Relaxed structures from a DFT study of these cases:
- an O vacancy with added 2 H near the interface of amorphous Al2O3 on amorphous InGaZnO4
- an O vacancy near the interface of amorphous Al2O3 on amorphous InGaZnO4

They can include metastable forms and reference structures, such as a clean host or a free molecule. Learned potentials proposed many of the starting structures, and made any amorphous part.

A periodic cell (Al52Ga20H2In20O157Zn20, charge +2), relaxed in r2SCAN:
271
Lattice="11 0 0 0 11 0 0 0 25.6374" pbc="T T T"
O 0.276 9.904 0.231
Ga 8.295 3.704 0.31
O 7.548 9.453 0.255
In 2.565 3.946 0.497
Zn 6.956 0.234 0.739
Zn 3.56 0.546 0.718
O 5.687 7.162 0.68
Ga 5.692 5.28 1.073
O 8.952 5.296 1.071
In 3.57 7.485 1.126
In 9.399 9.09 1.052
O 5.844 3.228 1.18
In 10.923 6.13 1.156
O 1.389 7.707 1.174
O 3.839 5.356 1.372
O 9.097 2.646 1.628
O 0.408 0.971 1.743
O 3.113 2.204 1.694
Zn 0.003 2.909 1.652
O 3.299 9.88 1.714
Zn 1.429 9.645 1.833
O 0.914 4.516 2.191
O 5.798 0.306 2.421
O 8.728 10.632 2.433
O 9.616 7.529 2.538
Ga 5.74 2.145 2.584
O 6.397 5.583 2.867
Zn 8.425 5.807 2.908
Ga 10.303 0.343 3.045
O 4.291 7.729 3.127
Ga 2.844 2.073 3.478
Zn 8.836 2.932 3.505
O 0.327 9.749 3.466
In 4.223 9.924 3.571
O 7.121 2.175 3.829
O 1.055 6.755 3.795
O 4.588 2.748 3.932
Zn 4.967 4.758 3.947
Ga 1.33 4.915 3.985
Ga 10.692 7.986 3.965
In 7.327 10.96 4.121
O 1.571 3.053 4.291
O 9.369 4.603 4.252
Zn 2.882 7.156 4.335
In 6.039 7.378 4.295
O 2.909 0.497 4.452
O 10.052 1.495 4.461
O 3.2 5.217 4.605
O 5.962 9.451 4.573
O 7.922 6.973 5.025
Zn 1.458 10.156 5.015
O 2.925 8.921 5.128
O 8.712 10.078 5.441
Ga 5.846 2.543 5.471
O 6.21 4.369 5.531
Zn 0.152 2.932 5.6
O 10.657 8.194 5.767
O 6.712 1.014 5.974
O 0.872 4.922 5.975
In 8.313 5.078 5.953
O 5.018 6.916 6.124
In 9.688 0.569 6.433
In 2.83 4.146 6.446
Zn 2.943 0.991 6.514
O 4.282 2.474 6.606
In 8.662 8.296 6.589
Zn 0.333 6.609 6.709
O 0.697 10.8 6.666
In 3.906 8.44 6.919
O 1.632 2.444 7.026
O 9.79 2.644 7.018
Zn 5.688 5.485 7.326
O 4.17 10.586 7.289
O 9.44 6.385 7.377
O 1.776 7.806 7.568
In 6.417 10.922 7.673
O 7.483 4.49 7.805
O 7.043 8.906 7.792
Ga 0.784 9.382 7.829
O 4.06 4.604 8.101
O 8.475 0.499 8.191
In 8.139 2.636 8.538
Ga 4.484 2.769 8.535
In 0.308 2.923 8.597
O 10.098 9.174 8.601
O 6.138 1.942 8.662
Zn 8.612 5.587 8.991
O 4.204 8.513 9.03
O 5.964 6.246 9.211
Ga 3.901 10.444 9.172
O 1.974 9.904 9.253
O 3.431 1.345 9.425
Zn 2.338 7.87 9.546
O 9.612 3.901 9.589
In 6.294 8.271 9.637
O 10.92 1.231 9.729
O 1.828 3.709 9.78
O 5.733 10.488 9.817
In 9.328 0.008 10.061
Ga 9.982 8.007 10.055
Zn 1.593 0.494 10.187
Ga 4.734 5.334 10.202
O 0.542 7.095 10.173
O 8.354 7.131 10.193
O 4.657 3.487 10.395
Zn 6.163 1.369 10.584
O 8.114 1.674 10.63
O 3.201 6.445 10.634
In 1.335 5.362 10.909
Ga 3.026 2.771 10.994
O 9.828 9.401 11.328
In 9.414 3.055 11.617
O 2.091 1.378 11.786
Zn 7.49 6.349 11.85
O 5.4 5.969 11.935
Ga 4.216 7.532 11.942
O 5.867 8.534 11.941
O 3.293 9.292 11.852
O 0.064 4.255 12.139
O 5.174 1.206 12.217
O 8.07 4.553 12.264
Zn 4.941 10.319 12.345
O 2.744 4.134 12.357
O 10.065 1.299 12.756
Ga 0.873 1.082 13.125
Ga 9.81 8.765 13.08
O 8.239 7.706 13.168
Ga 2.219 8.968 13.348
Al 1.282 3.945 13.357
Zn 4.139 5.1 13.374
O 0.527 7.957 13.403
O 3.301 7.236 13.51
Ga 5.782 2 13.722
O 5.551 3.822 13.767
Al 7.292 4.139 13.76
Ga 6.66 8.453 13.77
O 1.323 10.543 13.946
O 7.655 2.379 13.959
H 9.7 4.568 14.023
O 6.212 10.212 14.056
O 1.117 2.497 14.241
O 1.348 5.268 14.417
O 9.482 9.866 14.499
H 9.843 4.18 14.645
In 9.114 0.993 14.701
Al 0.699 6.834 14.815
O 7.354 5.484 14.92
O 3.107 9.221 15.049
O 5.704 7.591 15.204
O 5.207 1.429 15.394
O 4.063 5.679 15.368
Al 3.66 7.515 15.387
O 10.12 7.101 15.536
Al 1.88 10.33 15.723
Al 6.097 10.91 15.685
Al 5.758 5.65 15.849
O 2.942 3.372 15.87
Al 2.338 5.069 16.038
Al 8.518 6.401 16.029
O 1.984 6.969 15.998
Al 9.777 8.882 15.973
O 10.355 1.955 16.1
Al 1.26 2.487 16.079
O 7.764 0.22 16.206
O 2.065 0.94 16.323
O 8.137 8.2 16.289
O 0.376 9.557 16.419
Al 4.464 2.731 16.46
O 0.542 4.131 16.619
O 5.707 4.029 16.725
O 5.475 9.728 16.799
Al 6.466 8.197 16.933
Al 9.815 3.427 16.954
O 8.844 4.949 17.005
O 8.031 2.654 17.29
O 6.704 6.34 17.289
O 4.056 7.638 17.325
Al 7.248 4.169 17.605
O 2.654 10.074 17.652
Al 7.879 1.005 17.808
O 2.566 5.167 17.833
Al 4.162 9.293 17.894
O 4.206 1.855 17.95
Al 0.901 9.475 18.15
Al 2.533 0.962 18.193
O 1.401 2.417 18.192
Al 2.742 6.836 18.288
Al 1.148 4.252 18.501
O 1.354 7.852 18.623
O 6.441 0.437 18.662
O 10.12 3.32 18.719
O 6.747 8.437 18.702
O 10.162 8.971 18.665
O 9.338 0.682 18.759
O 0.04 5.605 18.906
O 0.838 0.088 18.957
Al 10.863 1.705 18.983
Al 7.187 6.712 19.127
O 7.444 4.651 19.301
O 8.914 6.706 19.328
Al 10.678 7.309 19.316
Al 9.41 4.925 19.374
Al 5.065 1.422 19.495
O 4.54 9.283 19.654
Al 9.475 10.19 19.729
Al 6.368 9.886 19.83
O 3.312 0.766 19.912
O 3.456 6.694 19.927
O 1.873 4.171 20.293
O 5.936 6.311 20.321
O 5.95 2.728 20.456
O 7.972 10.127 20.553
O 0.438 1.799 20.665
Al 0.98 0.068 20.848
Al 6.111 4.552 20.791
Al 4.83 7.682 20.751
O 5.549 0.279 20.912
O 2.059 9.645 20.898
Al 2.933 5.412 21.008
O 0.066 7.365 21.048
Al 3.751 10.365 21.012
O 9.739 4.64 21.072
O 10.417 10.297 21.173
Al 1.352 2.988 21.501
O 6.205 8.696 21.459
O 4.357 4.519 21.63
Al 6.561 1.591 21.834
Al 1.647 8.072 21.8
Al 0.064 5.707 21.904
O 3.632 8.196 22.028
O 1.855 6.222 22.152
Al 7.571 9.551 22.18
O 8.222 2.276 22.268
O 7.149 4.806 22.308
O 2.709 2.377 22.512
Al 8.796 4.094 22.452
O 1.028 0.299 22.654
O 0.532 3.974 22.672
O 3.874 10.868 22.814
Al 4.132 3.333 22.934
O 6.984 0.054 23.048
Al 10.589 10.148 22.956
O 5.595 2.352 23.15
O 9.034 9.017 23.053
O 9.829 5.868 23.215
O 0.732 8.726 23.309
Al 2.488 0.8 23.362
O 5.002 6.384 23.639
Al 6.561 5.721 23.718
Al 4.145 7.868 23.662
Al 9.281 7.403 23.817
Al 5.353 10.788 23.799
Al 8.668 1.64 23.884
O 9.979 0.488 24.226
O 9.307 3.472 24.199
O 7.571 7.112 24.221
Al 0.083 3.956 24.339
O 5.371 9.076 24.266
O 4.05 3.45 24.704
O 2.846 8.047 24.819
O 2.163 0.555 25.032
Al 5.71 2.624 25.034
Al 1.052 8.354 25.046
O 6.69 4.562 25.092
O 7.497 1.922 25.214
O 1.001 5.161 25.225
Al 6.559 8.181 25.225
O 5.206 0.781 25.28
O 10.25 7.648 25.291
O 0.581 2.593 25.359
Al 0.44 0.752 25.507

A periodic cell (Al52Ga20H2In20O157Zn20, charge +2), relaxed in r2SCAN:
271
Lattice="11 0 0 0 11 0 0 0 25.6374" pbc="T T T"
O 7.527 9.457 0.24
O 0.242 9.898 0.217
Ga 8.278 3.712 0.296
In 2.542 3.95 0.499
Zn 6.918 0.235 0.709
Zn 3.518 0.551 0.696
O 5.665 7.171 0.674
In 9.375 9.076 1.042
Ga 5.671 5.287 1.069
O 8.933 5.304 1.057
In 10.907 6.121 1.125
In 3.545 7.492 1.117
O 5.813 3.225 1.176
O 1.361 7.705 1.151
O 3.817 5.365 1.358
O 9.077 2.655 1.617
Zn 10.987 2.899 1.641
O 0.381 0.961 1.728
O 3.08 2.197 1.688
O 3.282 9.882 1.701
Zn 1.41 9.64 1.814
O 0.907 4.511 2.171
O 5.8 0.302 2.41
O 8.733 10.606 2.445
O 9.618 7.519 2.526
Ga 5.75 2.14 2.582
O 6.39 5.581 2.86
Zn 8.422 5.796 2.902
Ga 10.305 0.324 3.054
O 4.285 7.729 3.116
Ga 2.847 2.065 3.478
Zn 8.846 2.918 3.505
O 0.34 9.739 3.466
In 4.219 9.919 3.558
O 7.125 2.167 3.832
O 1.074 6.745 3.783
O 4.594 2.736 3.931
Zn 4.981 4.744 3.955
Ga 1.336 4.905 3.973
Ga 10.704 7.969 3.95
In 7.334 10.948 4.124
O 9.37 4.599 4.242
O 1.561 3.044 4.277
Zn 2.898 7.145 4.346
In 6.04 7.375 4.287
O 2.913 0.491 4.456
O 10.055 1.485 4.464
O 3.209 5.199 4.6
O 5.962 9.446 4.559
O 7.918 6.964 5.033
Zn 1.464 10.135 5.025
O 2.94 8.913 5.136
Ga 5.862 2.529 5.476
O 6.224 4.358 5.537
O 8.717 10.072 5.455
Zn 0.176 2.921 5.617
O 10.664 8.177 5.751
O 6.722 0.998 5.98
O 0.891 4.918 5.975
In 8.338 5.072 5.956
O 5.011 6.903 6.11
In 9.702 0.561 6.444
Zn 2.969 0.98 6.519
In 2.851 4.147 6.452
O 4.3 2.473 6.615
In 8.678 8.286 6.593
Zn 0.353 6.609 6.71
O 0.709 10.788 6.675
In 3.924 8.436 6.93
O 1.662 2.445 7.038
O 9.825 2.632 7.037
Zn 5.714 5.476 7.304
O 4.194 10.579 7.306
O 9.459 6.377 7.38
O 1.789 7.804 7.577
In 6.447 10.914 7.693
O 7.52 4.47 7.808
O 7.067 8.895 7.812
Ga 0.799 9.381 7.854
O 4.085 4.596 8.118
O 8.503 0.488 8.21
Ga 4.506 2.749 8.547
In 8.178 2.627 8.563
In 0.348 2.913 8.623
O 10.112 9.149 8.615
O 6.166 1.935 8.67
Zn 8.641 5.572 8.998
O 4.231 8.498 9.041
O 5.986 6.243 9.17
Ga 3.931 10.426 9.192
O 1.997 9.898 9.263
O 3.462 1.333 9.444
O 9.66 3.895 9.624
Zn 2.355 7.87 9.56
O 10.963 1.202 9.717
In 6.333 8.248 9.663
O 1.872 3.687 9.828
O 5.76 10.482 9.842
In 9.361 0.007 10.092
Ga 4.739 5.331 10.132
Ga 9.99 7.984 10.072
Zn 1.637 0.492 10.206
O 0.563 7.087 10.188
O 8.378 7.077 10.239
O 4.691 3.492 10.405
Zn 6.201 1.37 10.598
O 8.149 1.681 10.634
O 3.218 6.421 10.634
In 1.349 5.351 10.921
Ga 3.088 2.754 11.038
O 9.842 9.384 11.339
In 9.464 3.036 11.67
O 2.13 1.373 11.811
O 3.319 9.304 11.801
O 5.445 5.948 11.894
Zn 7.566 6.23 11.941
Ga 4.238 7.509 11.93
O 5.877 8.52 11.923
O 5.135 1.252 12.195
O 0.146 4.239 12.185
Zn 4.96 10.337 12.306
O 8.204 4.499 12.437
O 2.837 4.094 12.459
O 10.111 1.232 12.723
Ga 0.902 1.073 13.127
Ga 9.83 8.752 13.093
O 8.267 7.696 13.166
Zn 4.41 4.94 13.273
Ga 2.27 8.992 13.319
Al 1.345 3.932 13.41
O 0.552 7.961 13.405
O 3.299 7.292 13.487
Ga 5.85 1.999 13.688
Ga 6.692 8.461 13.728
O 7.699 2.145 13.847
O 5.818 3.822 13.928
O 1.353 10.534 13.944
Al 7.667 3.995 14.042
O 6.22 10.215 14.008
O 1.049 2.485 14.28
O 1.287 5.233 14.544
O 9.505 9.812 14.543
In 9.169 0.924 14.713
Al 0.757 6.897 14.827
H 9.141 3.704 15.03
O 7.451 5.532 14.997
O 3.203 9.28 15.015
O 5.75 7.623 15.179
O 4.173 5.705 15.252
Al 3.77 7.581 15.319
O 5.205 1.427 15.361
O 10.202 7.064 15.639
Al 6.092 10.904 15.639
Al 1.943 10.325 15.707
O 2.929 3.4 15.836
H 0.3 4.658 15.755
Al 5.841 5.648 15.812
Al 2.601 5.153 15.946
O 2.108 7.01 15.931
Al 9.818 8.864 16.045
Al 1.229 2.421 16.099
Al 8.576 6.386 16.131
O 7.747 0.189 16.204
O 2.143 0.939 16.292
O 10.371 1.754 16.258
Al 4.462 2.718 16.421
O 8.186 8.172 16.354
O 0.446 9.534 16.384
O 0.309 4.054 16.516
O 5.653 4.059 16.746
Al 9.581 3.32 16.801
O 5.489 9.726 16.774
Al 6.494 8.204 16.934
O 8.793 4.966 17.204
O 7.896 2.639 17.285
O 6.649 6.36 17.322
O 4.079 7.636 17.311
O 2.68 10.074 17.643
Al 7.155 4.178 17.675
O 2.47 5.184 17.735
Al 7.822 0.972 17.795
O 4.194 1.883 17.935
Al 4.188 9.29 17.878
O 1.388 2.471 18.073
Al 0.925 9.487 18.119
Al 2.539 0.978 18.163
Al 2.728 6.85 18.239
Al 1.111 4.259 18.518
O 10.082 3.305 18.605
O 1.334 7.852 18.578
O 10.149 8.99 18.584
O 6.391 0.43 18.665
O 9.281 0.668 18.747
O 6.723 8.462 18.712
O 0.018 5.617 18.84
O 0.837 0.121 18.872
Al 10.809 1.7 18.857
Al 7.149 6.733 19.141
Al 9.37 4.923 19.242
O 7.366 4.663 19.349
O 8.885 6.729 19.292
Al 10.647 7.318 19.267
Al 5.04 1.443 19.488
O 4.508 9.293 19.651
Al 9.432 10.174 19.693
Al 6.332 9.899 19.839
O 3.276 0.799 19.892
O 3.425 6.68 19.882
O 1.85 4.171 20.254
O 5.902 6.343 20.346
O 5.909 2.74 20.456
O 7.945 10.123 20.55
O 0.419 1.82 20.552
Al 4.786 7.698 20.74
Al 0.953 0.096 20.779
Al 6.079 4.572 20.799
O 5.508 0.297 20.908
O 2.034 9.664 20.855
O 9.704 4.654 20.974
Al 2.898 5.42 20.988
O 0.037 7.39 20.994
Al 3.72 10.399 20.985
O 10.407 10.293 21.112
Al 1.301 2.981 21.462
O 6.152 8.724 21.466
O 4.317 4.533 21.624
Al 6.532 1.61 21.829
Al 0.005 5.719 21.832
Al 1.611 8.086 21.767
O 3.574 8.17 22.013
O 1.791 6.215 22.109
O 8.199 2.293 22.249
Al 7.534 9.563 22.177
O 7.123 4.813 22.305
Al 8.791 4.13 22.401
O 2.664 2.4 22.494
O 0.986 0.346 22.586
O 0.45 3.959 22.623
O 3.829 10.874 22.791
Al 4.094 3.345 22.926
Al 10.564 10.168 22.905
O 6.945 0.066 23.035
O 9.012 9.031 23.023
O 5.559 2.365 23.141
O 9.76 5.883 23.131
Al 2.442 0.813 23.332
O 0.713 8.755 23.276
O 4.976 6.389 23.638
Al 4.112 7.868 23.648
Al 6.537 5.726 23.714
Al 9.247 7.412 23.783
Al 5.311 10.795 23.778
Al 8.652 1.668 23.867
O 9.957 0.498 24.193
O 9.284 3.49 24.183
O 7.542 7.128 24.205
Al 0.068 3.927 24.31
O 5.334 9.084 24.254
O 4.015 3.451 24.697
O 2.814 8.049 24.803
O 2.123 0.535 24.999
Al 5.681 2.631 25.027
Al 1.021 8.361 25.018
O 6.663 4.571 25.093
O 7.472 1.931 25.197
O 0.974 5.144 25.191
Al 6.527 8.191 25.213
O 5.172 0.786 25.264
O 0.556 2.577 25.341
O 10.23 7.64 25.25
Al 0.404 0.741 25.493

A periodic cell (Al52Ga20H2In20O157Zn20, charge +2), relaxed in r2SCAN:
271
Lattice="11 0 0 0 11 0 0 0 25.6374" pbc="T T T"
O 7.575 9.473 0.242
O 0.281 9.905 0.23
Ga 8.288 3.736 0.323
In 2.571 3.952 0.507
O 5.679 7.164 0.625
Zn 6.962 0.254 0.71
Zn 3.56 0.548 0.706
Ga 5.691 5.291 1.077
O 8.95 5.324 1.085
In 3.57 7.506 1.107
In 9.416 9.087 1.066
O 5.867 3.239 1.178
In 10.937 6.135 1.184
O 1.388 7.713 1.152
O 3.838 5.375 1.346
O 9.095 2.66 1.619
O 3.338 9.822 1.62
O 3.101 2.215 1.661
Zn 0.001 2.89 1.667
O 0.413 0.96 1.751
Zn 1.46 9.65 1.841
O 0.928 4.487 2.197
O 5.823 0.306 2.373
O 9.645 7.54 2.549
O 8.776 10.613 2.46
Ga 5.784 2.139 2.583
O 6.396 5.578 2.863
Zn 8.44 5.816 2.941
Ga 10.348 0.315 3.087
O 4.302 7.709 3.103
Ga 2.849 2.053 3.456
Zn 8.852 2.902 3.512
O 0.386 9.74 3.494
In 4.266 9.902 3.507
O 7.15 2.131 3.835
O 1.055 6.731 3.752
O 4.597 2.726 3.907
Zn 4.975 4.734 3.964
Ga 1.343 4.89 3.992
Ga 10.733 7.994 3.985
In 7.359 10.949 4.131
O 2.932 0.408 4.22
O 9.365 4.578 4.257
Zn 2.878 7.143 4.297
In 6.044 7.351 4.287
O 1.619 3.029 4.353
O 10.093 1.487 4.485
O 6.013 9.416 4.497
O 3.206 5.211 4.61
O 7.933 6.932 5.011
Zn 1.585 10.227 5.013
O 2.951 8.876 5.123
Ga 5.75 2.479 5.493
O 6.18 4.295 5.532
O 8.745 10.09 5.478
Zn 0.14 2.956 5.649
O 10.658 8.17 5.791
O 0.858 4.919 5.942
O 6.608 0.947 5.957
In 8.294 5.028 5.955
O 5.058 6.872 6.122
In 2.807 4.109 6.441
In 9.752 0.571 6.471
O 4.183 2.41 6.62
In 8.653 8.275 6.584
Zn 0.289 6.562 6.728
O 0.806 10.793 6.704
In 3.889 8.351 6.916
Zn 2.777 0.97 7.031
O 9.754 2.651 7.042
O 1.532 2.525 7.148
Zn 5.68 5.433 7.323
O 4.154 10.464 7.303
O 9.403 6.349 7.394
O 1.76 7.721 7.574
In 6.368 10.863 7.667
O 7.442 4.449 7.787
O 7.04 8.86 7.814
Ga 0.788 9.309 7.815
O 4.054 4.565 8.113
O 8.433 0.467 8.152
In 8.099 2.595 8.526
Ga 4.438 2.724 8.561
O 10.085 9.123 8.567
O 6.093 1.897 8.68
In 0.249 3.041 8.741
Zn 8.536 5.546 9.002
O 4.186 8.378 9.043
O 3.321 1.219 9.162
O 5.936 6.161 9.228
Ga 3.877 10.289 9.194
O 1.944 9.8 9.285
Zn 2.286 7.739 9.543
O 10.927 1.175 9.606
O 9.479 3.868 9.642
In 6.292 8.182 9.651
O 1.824 3.903 9.824
O 5.684 10.414 9.841
Ga 9.917 7.962 10.034
In 9.334 10.969 9.988
Zn 1.61 0.499 10.102
Ga 4.63 5.28 10.153
O 0.459 7.035 10.205
O 8.297 7.075 10.223
O 4.539 3.417 10.418
Zn 6.141 1.289 10.578
O 8.089 1.577 10.616
O 3.135 6.386 10.704
Ga 2.865 2.912 11.073
In 1.18 5.417 11.212
O 9.729 9.379 11.269
O 2.174 1.335 11.721
In 9.309 2.898 11.704
O 3.339 9.283 11.836
O 0.23 3.578 11.888
O 5.383 5.876 11.923
Zn 7.493 6.224 11.921
Ga 4.207 7.463 11.942
O 5.868 8.448 11.951
O 5.224 1.172 12.24
Zn 4.98 10.283 12.329
O 8.239 4.535 12.452
O 2.756 4.074 12.573
O 10.112 1.12 12.779
Ga 9.76 8.842 13.033
Ga 0.93 1.101 13.058
O 8.263 7.681 13.193
Al 1.142 3.867 13.348
Ga 2.257 9.011 13.329
Zn 4.338 4.907 13.357
O 0.508 8.165 13.374
O 0.684 5.511 13.464
O 3.277 7.246 13.496
Ga 5.911 1.984 13.692
Ga 6.661 8.399 13.752
O 7.777 2.196 13.855
O 5.824 3.805 13.926
O 1.471 10.626 13.947
Al 7.663 4.027 14.033
O 6.235 10.152 14.062
O 1.073 2.466 14.304
O 9.483 9.863 14.519
Al 0.625 6.82 14.553
In 9.264 0.983 14.766
H 9.268 3.796 15.013
O 7.439 5.509 15.033
O 3.069 9.137 15.103
O 5.737 7.553 15.225
Al 3.62 7.433 15.324
O 5.296 1.41 15.379
O 4.115 5.633 15.36
O 10.199 7.103 15.555
O 1.928 6.662 15.701
Al 1.923 10.345 15.699
Al 6.163 10.883 15.669
Al 5.809 5.658 15.843
O 3.024 3.352 15.861
Al 9.838 8.88 15.949
Al 8.611 6.419 16.033
Al 1.337 2.458 16.102
O 7.814 0.239 16.223
Al 2.486 5.01 16.17
O 2.189 0.933 16.321
O 10.494 1.856 16.323
O 8.213 8.181 16.341
Al 4.562 2.695 16.431
O 0.674 4.211 16.449
O 0.414 9.587 16.408
Al 9.811 3.499 16.704
O 5.726 4.042 16.761
O 5.512 9.696 16.789
Al 6.535 8.192 16.925
O 8.918 5.081 17.192
O 8.074 2.742 17.255
O 3.93 7.612 17.297
O 6.663 6.347 17.362
Al 7.256 4.244 17.618
H 10.975 5.881 17.666
O 2.691 10.08 17.688
Al 7.89 1.082 17.783
O 4.262 1.864 17.942
O 2.575 5.19 17.932
Al 4.182 9.26 17.858
O 1.511 2.453 18.131
Al 0.937 9.524 18.129
Al 2.609 0.96 18.173
Al 2.754 6.863 18.404
Al 1.172 4.186 18.525
O 6.471 0.477 18.646
O 10.29 3.446 18.569
O 0.045 5.745 18.628
O 1.324 7.865 18.566
O 6.782 8.472 18.701
O 10.171 9.068 18.674
O 9.325 0.786 18.772
Al 10.884 1.742 18.812
O 0.852 0.144 18.889
Al 7.191 6.762 19.147
O 7.464 4.662 19.329
Al 9.349 4.937 19.261
Al 10.626 7.462 19.35
O 8.937 6.751 19.362
Al 5.097 1.443 19.492
O 4.559 9.279 19.634
Al 9.467 10.301 19.722
Al 6.38 9.921 19.81
O 3.321 0.795 19.907
O 3.437 6.74 20.016
O 1.747 4.294 20.324
O 5.929 6.329 20.315
O 0.441 1.859 20.542
O 5.974 2.747 20.451
O 7.977 10.175 20.549
Al 0.991 0.13 20.783
Al 6.123 4.568 20.795
Al 4.86 7.714 20.792
O 2.048 9.674 20.849
O 5.559 0.292 20.891
O 9.814 4.682 20.949
O 0.157 7.338 21.002
Al 3.753 10.38 20.995
Al 2.925 5.439 21.078
O 10.436 10.341 21.142
Al 1.289 3.003 21.495
O 6.235 8.714 21.453
O 4.347 4.511 21.603
Al 6.593 1.617 21.832
Al 1.688 8.121 21.816
Al 0.1 5.718 21.904
O 3.641 8.29 22.032
O 1.873 6.251 22.238
Al 7.584 9.589 22.173
O 8.261 2.322 22.252
O 7.184 4.839 22.281
Al 8.864 4.177 22.403
O 2.681 2.438 22.492
O 1.031 0.385 22.584
O 0.46 3.976 22.677
O 3.873 10.922 22.788
Al 4.135 3.343 22.926
Al 10.606 10.206 22.928
O 6.978 0.083 23.026
O 9.055 9.049 23.022
O 5.607 2.382 23.13
O 9.773 5.911 23.108
Al 2.483 0.845 23.34
O 0.749 8.787 23.285
O 5.022 6.42 23.512
Al 6.573 5.745 23.698
Al 4.157 7.895 23.659
Al 9.274 7.434 23.795
Al 5.348 10.821 23.781
Al 8.707 1.712 23.881
O 10.001 0.523 24.201
O 9.313 3.526 24.204
O 7.571 7.144 24.204
O 5.376 9.107 24.259
Al 0.089 3.929 24.37
O 4.052 3.467 24.689
O 2.837 8.031 24.784
O 2.16 0.548 25.001
Al 5.72 2.649 25.026
Al 1.048 8.365 25.033
O 6.68 4.587 25.075
O 7.508 1.948 25.192
O 0.987 5.155 25.229
Al 6.571 8.214 25.22
O 5.205 0.812 25.257
O 10.262 7.646 25.256
O 0.586 2.575 25.368
Al 0.448 0.743 25.52
